Relaxed surfaces of ISb2Ga9O20F4 (C2/m)

Miller indices refer to the conventional cell with roughly a = 13.8 Å, b = 6.5 Å, c = 8.9 Å, beta = 104.5°. A slab's termination, or an adsorbate's site, needn't be the most stable one. Unless it was free, the lattice is the bulk crystal's, which may come from another functional.

A (010) slab (16 F, 36 Ga, 4 I, 80 O and 8 Sb atoms), relaxed in r2SCAN+rVV10:
144
Lattice="8.9698 0 0 3.361 13.3436 0 0 0 26.5761" pbc="T T F"
O 0.93 1.069 7.187
O 3.102 3.289 7.158
O 5.216 5.534 7.183
O 7.115 7.809 7.183
O 9.228 10.054 7.158
O 11.4 12.275 7.187
Ga 1.875 2.471 8.273
O 5.729 2.998 8.336
O 9.391 3.719 8.279
Sb 4.142 4.441 8.313
O 2.636 5.879 8.326
Ga 6.165 6.672 8.322
O 9.695 7.464 8.326
Sb 8.189 8.902 8.313
O 2.94 9.625 8.279
O 6.602 10.346 8.336
Ga 10.456 10.873 8.273
I 0 0 8.362
F 3.59 0.733 8.371
O 7.509 1.294 8.427
O 4.822 12.05 8.427
F 8.741 12.61 8.371
F 7.671 5.334 8.509
F 4.66 8.009 8.509
Ga 9.739 5.564 8.563
Ga 2.592 7.779 8.563
Ga 5.558 1.175 8.725
Ga 7.594 3.302 8.679
Ga 4.737 10.042 8.679
Ga 6.773 12.169 8.725
O 0.958 1.093 9.648
O 11.373 12.251 9.648
O 3.063 3.328 9.675
O 5.147 5.542 9.717
O 7.184 7.802 9.717
O 9.267 10.015 9.675
O 7.563 3.349 10.533
O 9.671 5.572 10.49
O 2.66 7.772 10.49
O 4.768 9.995 10.533
O 5.453 1.09 10.551
O 6.878 12.253 10.551
Ga 0.887 1.116 11.609
Ga 3.036 3.344 11.577
Ga 5.157 5.469 11.574
Ga 7.173 7.875 11.574
Ga 9.295 10 11.577
Ga 11.444 12.228 11.609
O 7.954 0.839 11.699
F 2.985 1.29 11.693
O 1.163 2.977 11.674
O 5.004 3.552 11.694
O 3.071 5.405 11.674
F 7.127 5.828 11.653
I 1.68 6.672 11.713
F 5.204 7.516 11.653
O 9.26 7.938 11.674
O 7.327 9.792 11.694
O 11.167 10.367 11.674
F 9.346 12.054 11.693
O 4.377 12.504 11.699
Ga 4.485 0 11.847
Sb 6.5 2.235 11.822
Ga 8.759 4.225 11.786
Ga 3.571 9.119 11.786
Sb 5.831 11.109 11.822
O 9.669 5.589 12.926
O 2.661 7.755 12.926
O 7.578 3.362 13.03
O 4.753 9.982 13.03
O 5.478 1.089 13.073
O 6.853 12.255 13.073
O 3.072 3.31 13.546
O 5.172 5.583 13.503
O 7.159 7.76 13.503
O 9.258 10.033 13.546
O 0.981 1.083 13.65
O 11.35 12.26 13.65
Ga 6.165 6.672 14.729
Ga 1.891 2.447 14.79
Sb 4.15 4.437 14.754
Sb 8.18 8.906 14.754
Ga 10.44 10.897 14.79
I 0 0 14.864
F 3.524 0.844 14.923
O 7.58 1.266 14.902
O 5.646 3.12 14.882
O 9.487 3.695 14.902
F 7.665 5.382 14.883
O 2.696 5.833 14.877
O 9.635 7.511 14.877
F 4.665 7.962 14.883
O 2.844 9.649 14.902
O 6.685 10.224 14.882
O 4.751 12.077 14.902
F 8.807 12.5 14.923
Ga 5.493 1.203 15.002
Ga 7.614 3.328 15
Ga 9.763 5.556 14.967
Ga 2.568 7.788 14.967
Ga 4.716 10.016 15
Ga 6.838 12.14 15.002
O 3.087 3.323 16.043
O 5.197 5.582 16.025
O 7.134 7.762 16.025
O 9.244 10.02 16.043
O 0.98 1.1 16.086
O 11.351 12.244 16.086
O 5.504 1.13 16.859
O 7.587 3.343 16.901
O 9.693 5.579 16.928
O 2.638 7.764 16.928
O 4.744 10 16.901
O 6.827 12.214 16.859
Ga 3.056 3.37 17.897
Ga 5.092 5.497 17.851
Ga 7.239 7.847 17.851
Ga 9.275 9.974 17.897
Ga 0.911 1.107 18.013
Ga 11.419 12.236 18.013
F 2.98 1.338 18.067
O 3.142 5.378 18.149
O 9.189 7.966 18.149
F 9.351 12.006 18.067
O 4.922 3.674 18.24
F 7.06 5.938 18.205
I 1.68 6.672 18.214
F 5.271 7.405 18.205
O 7.409 9.67 18.24
Ga 4.485 0 18.254
O 8.014 0.793 18.25
Sb 6.509 2.231 18.263
O 1.259 2.953 18.297
Ga 8.775 4.201 18.303
Ga 3.556 9.143 18.303
O 11.071 10.391 18.297
Sb 5.822 11.113 18.263
O 4.317 12.551 18.25
O 5.434 1.138 19.393
O 7.548 3.383 19.419
O 9.72 5.603 19.389
O 2.611 7.74 19.389
O 4.783 9.961 19.419
O 6.897 12.206 19.393

A (010) slab (24 F, 54 Ga, 6 I, 120 O and 12 Sb atoms), relaxed in r2SCAN+rVV10 with the first 72 atoms held:
216
Lattice="8.9698 0 0 3.361 13.3436 0 0 0 33.0518" pbc="T T F"
O 3.089 3.307 13.636
O 5.185 5.579 13.616
O 7.146 7.764 13.616
O 9.242 10.037 13.636
O 0.987 1.094 13.681
O 11.344 12.249 13.681
I 0 0 14.907
F 3.527 0.829 14.907
Ga 5.504 1.188 14.907
O 7.551 1.281 14.907
Ga 1.904 2.45 14.907
O 5.664 3.092 14.907
Ga 7.608 3.318 14.907
O 9.473 3.692 14.907
Sb 4.156 4.439 14.907
F 7.67 5.37 14.907
Ga 9.755 5.555 14.907
O 2.685 5.842 14.907
Ga 6.165 6.672 14.907
O 9.645 7.502 14.907
Ga 2.576 7.789 14.907
F 4.661 7.973 14.907
Sb 8.175 8.905 14.907
O 2.858 9.652 14.907
Ga 4.723 10.025 14.907
O 6.667 10.251 14.907
Ga 10.427 10.894 14.907
O 4.779 12.063 14.907
Ga 6.827 12.155 14.907
F 8.804 12.514 14.907
O 0.987 1.094 16.133
O 11.344 12.249 16.133
O 3.089 3.307 16.177
O 5.185 5.579 16.198
O 7.146 7.764 16.198
O 9.242 10.037 16.177
O 5.465 1.093 16.854
O 7.562 3.365 16.874
O 9.663 5.578 16.919
O 2.668 7.766 16.919
O 4.769 9.978 16.874
O 6.866 12.251 16.854
Ga 4.485 0 18.145
O 7.965 0.83 18.145
Ga 0.895 1.117 18.145
F 2.981 1.302 18.145
Sb 6.494 2.233 18.145
O 1.177 2.98 18.145
Ga 3.042 3.353 18.145
O 4.987 3.58 18.145
Ga 8.746 4.222 18.145
O 3.099 5.391 18.145
Ga 5.146 5.483 18.145
F 7.123 5.842 18.145
I 1.68 6.672 18.145
F 5.208 7.501 18.145
Ga 7.185 7.86 18.145
O 9.232 7.952 18.145
Ga 3.584 9.122 18.145
O 7.344 9.764 18.145
Ga 9.288 9.99 18.145
O 11.154 10.364 18.145
Sb 5.836 11.111 18.145
F 9.35 12.042 18.145
Ga 11.435 12.227 18.145
O 4.366 12.513 18.145
O 5.465 1.093 19.436
O 7.562 3.365 19.415
O 9.663 5.578 19.371
O 2.668 7.766 19.371
O 4.769 9.978 19.415
O 6.866 12.251 19.436
O 0.936 1.071 7.211
O 3.113 3.293 7.212
O 9.218 10.05 7.212
O 11.395 12.273 7.211
O 5.222 5.542 7.259
O 7.109 7.802 7.259
Ga 1.881 2.47 8.316
O 5.733 3.001 8.339
O 9.397 3.72 8.286
O 2.934 9.624 8.286
O 6.598 10.342 8.339
Ga 10.449 10.874 8.316
I 0 0 8.379
F 3.59 0.732 8.351
O 7.51 1.297 8.427
Sb 4.143 4.445 8.379
O 2.638 5.882 8.353
Ga 6.165 6.672 8.414
O 9.693 7.462 8.353
Sb 8.188 8.898 8.379
O 4.82 12.047 8.427
F 8.741 12.611 8.351
F 7.679 5.334 8.537
F 4.651 8.009 8.537
Ga 9.742 5.563 8.57
Ga 2.589 7.781 8.57
Ga 5.56 1.175 8.693
Ga 7.597 3.304 8.664
Ga 4.734 10.039 8.664
Ga 6.771 12.168 8.693
O 0.957 1.092 9.673
O 3.063 3.335 9.733
O 9.268 10.009 9.733
O 11.374 12.252 9.673
O 5.149 5.541 9.799
O 7.182 7.802 9.799
O 5.453 1.093 10.518
O 7.568 3.352 10.517
O 9.673 5.573 10.5
O 2.658 7.771 10.5
O 4.762 9.992 10.517
O 6.878 12.251 10.518
Ga 0.889 1.119 11.648
Ga 11.442 12.225 11.648
O 7.953 0.841 11.709
F 2.989 1.291 11.707
O 1.168 2.98 11.705
Ga 3.041 3.347 11.656
O 5.007 3.551 11.733
O 3.069 5.409 11.719
Ga 5.16 5.472 11.676
F 7.131 5.829 11.718
I 1.68 6.672 11.721
F 5.2 7.515 11.718
Ga 7.171 7.872 11.676
O 9.262 7.934 11.719
O 7.324 9.793 11.733
Ga 9.29 9.997 11.656
O 11.163 10.364 11.705
F 9.342 12.052 11.707
O 4.378 12.503 11.709
Ga 4.485 0 11.795
Sb 6.5 2.235 11.785
Ga 8.764 4.227 11.766
Ga 3.567 9.117 11.766
Sb 5.831 11.108 11.785
O 9.662 5.585 12.925
O 2.669 7.758 12.925
O 5.475 1.082 13.022
O 7.572 3.365 12.993
O 4.759 9.979 12.993
O 6.855 12.262 13.022
O 5.175 5.59 20.03
O 7.156 7.754 20.03
O 0.989 1.087 20.127
O 3.078 3.307 20.058
O 9.252 10.037 20.058
O 11.342 12.257 20.127
I 0 0 21.33
F 3.519 0.843 21.334
O 7.582 1.262 21.333
Ga 1.886 2.445 21.285
O 5.644 3.121 21.319
O 9.482 3.692 21.347
Sb 4.15 4.437 21.267
F 7.661 5.38 21.345
O 2.698 5.831 21.343
Ga 6.165 6.672 21.257
O 9.633 7.513 21.343
F 4.669 7.963 21.345
Sb 8.18 8.907 21.267
O 2.848 9.651 21.347
O 6.687 10.223 21.319
Ga 10.445 10.899 21.285
O 4.749 12.081 21.333
F 8.812 12.501 21.334
Ga 5.49 1.2 21.375
Ga 7.609 3.325 21.395
Ga 9.761 5.553 21.404
Ga 2.57 7.79 21.404
Ga 4.722 10.018 21.395
Ga 6.841 12.144 21.375
O 3.082 3.32 22.535
O 5.198 5.579 22.534
O 7.133 7.765 22.534
O 9.249 10.024 22.535
O 0.977 1.099 22.552
O 11.353 12.245 22.552
O 5.501 1.13 23.253
O 7.588 3.337 23.318
O 4.743 10.006 23.318
O 6.83 12.213 23.253
O 9.693 5.58 23.379
O 2.637 7.764 23.379
Ga 3.053 3.367 24.387
Ga 5.09 5.496 24.359
Ga 7.241 7.847 24.359
Ga 9.278 9.976 24.387
Ga 0.909 1.109 24.481
F 2.971 1.337 24.515
F 9.36 12.006 24.515
Ga 11.422 12.235 24.481
Ga 4.485 0 24.638
O 3.14 5.375 24.625
O 9.191 7.968 24.625
O 8.013 0.79 24.699
Sb 6.507 2.227 24.673
O 4.917 3.67 24.712
Ga 8.769 4.202 24.736
F 7.06 5.94 24.7
I 1.68 6.672 24.673
F 5.27 7.404 24.7
Ga 3.562 9.142 24.736
O 7.413 9.673 24.712
Sb 5.824 11.117 24.673
O 4.318 12.553 24.699
O 1.254 2.952 24.766
O 11.077 10.391 24.766
O 5.429 1.13 25.793
O 7.538 3.379 25.84
O 9.714 5.601 25.84
O 2.616 7.743 25.84
O 4.793 9.965 25.84
O 6.902 12.214 25.793
